Relaxed crystal structures

ScNbSi (Pnma), relaxed in r2SCAN:
{"group": "Pnma", "cell": {"a": 7.036, "b": 3.689, "c": 8.473}, "sites": [["Sc", "4c", 0.0449, 0.25, 0.6696], ["Nb", "4c", 0.1271, 0.25, 0.0585], ["Si", "4c", 0.7509, 0.25, 0.1375]]}

ErNbSi (P4/nmm), relaxed in r2SCAN:
{"group": "P4/nmm", "origin": 2, "cell": {"a": 3.974, "c": 7.711}, "sites": [["Er", "2c", 0.25, 0.25, 0.3538], ["Nb", "2a", 0.75, 0.25, 0], ["Si", "2c", 0.25, 0.25, 0.7586]]}

ErNbSi (I4/mmm), relaxed in r2SCAN:
{"group": "I4/mmm", "cell": {"a": 3.952, "c": 15.479}, "sites": [["Er", "4e", 0, 0, 0.3237], ["Nb", "4c", 0, 0.5, 0], ["Si", "4e", 0, 0, 0.1244]]}
